Relaxed point defects in Al2MgSiSb4 (I-4)

Each is one defect in a periodic cell, named by the atoms that it adds and removes. Nearby atoms may have rearranged, and its site needn't be the most stable one. Unless it was free, the lattice is the bulk crystal's, which may come from another functional.

One interstitial H atom (Al12HMg6Sb24Si6, charge +1), loosely relaxed in r2SCAN+rVV10:
49
Lattice="3.0876 -9.2627 -6.1954 3.0876 9.2627 -6.1954 9.2627 -3.0876 6.1954" pbc="T T T"
Al 6.111 -3.069 -9.338
Al 6.192 3.052 -9.117
Mg 9.377 -0.176 -9.026
Sb 4.647 -4.59 -7.74
Sb 7.508 -1.563 -7.654
Sb 4.65 1.512 -7.65
Si 6.182 -6.071 -6.282
Al 9.215 -3.076 -6.183
Si 12.329 -0.018 -6.158
Si 6.13 6.18 -6.166
Si 6.109 0 -6.136
Al 9.247 3.088 -6.101
Sb 4.471 -7.507 -4.88
Sb 7.671 -4.693 -4.663
Sb 13.81 -4.699 -4.689
Sb 10.75 -1.45 -4.671
Sb 7.665 1.455 -4.65
Sb 4.583 4.723 -4.681
Sb 4.568 -1.462 -4.647
H 5.764 -8.558 -4.473
Al 9.229 -6.165 -3.1
Mg 6.126 -3.074 -3.08
Mg 12.28 -3.086 -3.083
Al 3.017 0.019 -3.097
Al 9.208 -0.003 -3.07
Mg 12.388 3.002 -3.109
Mg 6.117 3.094 -3.091
Al 9.225 6.142 -3.097
Sb 10.651 -10.8 -1.522
Sb 10.667 -4.631 -1.472
Sb 1.601 -1.568 -1.51
Sb 7.753 -1.547 -1.477
Sb 4.493 1.541 -1.501
Sb 10.672 1.559 -1.504
Sb 7.738 4.639 -1.5
Sb 7.809 -7.672 -1.429
Sb 4.561 -4.613 -1.42
Al 12.231 6.096 -0.088
Al 12.311 -6.167 0.018
Si 9.214 -3.086 0.022
Al 6.137 0.017 0.015
Al 12.289 0.02 0.012
Si 9.207 3.1 -0.016
Sb 10.884 -7.908 1.531
Sb 4.613 -1.639 1.513
Sb 10.75 -1.613 1.512
Sb 7.68 1.647 1.505
Sb 7.739 -4.568 1.571
Mg 9.201 0.002 3.087

One interstitial H atom (Al12HMg6Sb24Si6, charge -1), loosely relaxed in r2SCAN+rVV10:
49
Lattice="3.0876 -9.2627 -6.1954 3.0876 9.2627 -6.1954 9.2627 -3.0876 6.1954" pbc="T T T"
Al 6.024 -3.086 -9.25
Sb 7.603 -1.513 -7.75
Sb 4.679 1.583 -7.715
Sb 4.919 -4.731 -7.524
Al 3.185 -3.151 -6.313
Al 9.212 -3.057 -6.237
Si 6.163 0.031 -6.233
Si 6.117 6.188 -6.22
Si 6.686 -6.781 -5.661
H 7.494 -7.678 -4.759
Sb 4.472 -7.712 -4.67
Sb 13.844 -4.683 -4.737
Sb 4.587 -1.411 -4.744
Sb 10.77 -1.418 -4.739
Sb 7.685 1.503 -4.712
Sb 4.548 4.782 -4.689
Sb 7.725 -4.648 -4.643
Mg 6.16 -9.21 -3.132
Al 3.023 -6.121 -3.132
Al 9.293 -6.08 -3.084
Mg 6.101 -3.029 -3.127
Mg 12.32 -3.04 -3.146
Al 3.044 0.033 -3.149
Al 9.231 0.028 -3.134
Mg 6.133 3.155 -3.143
Sb 10.701 -10.721 -1.591
Sb 1.596 -1.529 -1.558
Sb 4.636 1.45 -1.58
Sb 7.8 -7.658 -1.531
Sb 4.506 -4.607 -1.523
Sb 10.794 -4.609 -1.478
Sb 7.847 -1.593 -1.54
Sb 10.681 1.567 -1.519
Sb 7.779 4.676 -1.538
Si 9.243 -9.224 -0.038
Al 6.16 -6.145 -0.025
Si 9.305 -3.084 -0.004
Al 6.222 -0.065 -0.05
Al 12.309 0.022 0.006
Si 9.211 3.113 -0.024
Sb 10.785 -7.744 1.449
Sb 7.696 -4.508 1.48
Sb 4.585 -1.609 1.46
Sb 10.728 -1.542 1.546
Sb 7.669 1.654 1.478
Mg 9.216 -6.168 3.055
Al 6.143 -3.036 3.052
Mg 9.322 0.243 3.183
Al 9.183 -3.084 6.102

One interstitial H atom (Al12HMg6Sb24Si6, atomic moments summing to 0.5 μB), loosely relaxed in r2SCAN+rVV10:
49
Lattice="3.0876 -9.2627 -6.1954 3.0876 9.2627 -6.1954 9.2627 -3.0876 6.1954" pbc="T T T"
Al 6.085 -3.009 -9.308
Sb 4.691 -4.579 -7.701
Sb 7.608 -1.51 -7.71
Sb 4.679 1.581 -7.71
Al 3.124 -3.061 -6.182
Al 9.238 -3.049 -6.233
Si 6.159 0.043 -6.222
Si 6.739 -6.858 -5.613
Sb 4.471 -7.682 -4.686
H 7.584 -7.741 -4.708
Sb 7.721 -4.659 -4.69
Sb 13.843 -4.653 -4.748
Sb 4.634 -1.401 -4.685
Sb 10.773 -1.407 -4.721
Sb 7.685 1.503 -4.7
Sb 4.558 4.798 -4.705
Mg 6.132 3.168 -3.151
Mg 6.138 -9.233 -3.126
Al 3.035 -6.123 -3.109
Al 9.276 -6.089 -3.069
Mg 6.135 -3.065 -3.107
Mg 12.322 -3.03 -3.137
Al 3.047 0.008 -3.119
Al 9.232 0.036 -3.125
Sb 10.681 -10.752 -1.571
Sb 4.626 1.479 -1.6
Sb 7.785 -7.674 -1.535
Sb 4.526 -4.611 -1.514
Sb 10.783 -4.602 -1.484
Sb 7.847 -1.588 -1.536
Sb 1.591 -1.546 -1.545
Sb 10.685 1.577 -1.515
Sb 7.771 4.667 -1.538
Al 6.224 -0.051 -0.066
Si 9.237 -9.225 -0.042
Al 6.164 -6.154 -0.017
Si 3.056 -3.069 -0.031
Si 9.29 -3.089 -0.008
Al 12.317 0.039 -0.009
Si 9.223 3.123 -0.031
Sb 10.775 -7.769 1.472
Sb 7.695 -4.506 1.484
Sb 4.601 -1.596 1.457
Sb 10.784 -1.6 1.503
Sb 7.672 1.681 1.473
Al 6.134 -3.047 3.05
Mg 9.216 -6.165 3.059
Mg 9.253 0.056 3.073
Al 9.198 -3.079 6.097
